Relaxed surfaces of SrN2NiLi2Cu (I-4m2)

Miller indices refer to the conventional cell with roughly a = 3.7 Å, c = 27.2 Å. A slab's termination, or an adsorbate's site, needn't be the most stable one. Unless it was free, the lattice is the bulk crystal's, which may come from another functional.

A (001) slab (2 Cu, 4 Li, 4 N, 2 Ni and 2 Sr atoms), relaxed in PBEsol with the first 6 atoms held:
14
Lattice="3.5941 0 0 0 3.5941 0 0 0 28.139" pbc="T T F"
Cu 1.797 0 12.541
N 1.797 1.797 12.484
Li 0 1.797 13.393
Li 1.797 1.797 14.666
Ni 0 0 15.581
N 0 1.797 15.578
Li 0 1.797 7.674
Cu 1.797 0 8.514
N 0 0 8.641
Sr 0 1.797 10.551
Sr 1.797 1.797 17.557
Ni 0 0 19.529
N 1.797 0 19.528
Li 1.797 1.797 20.48
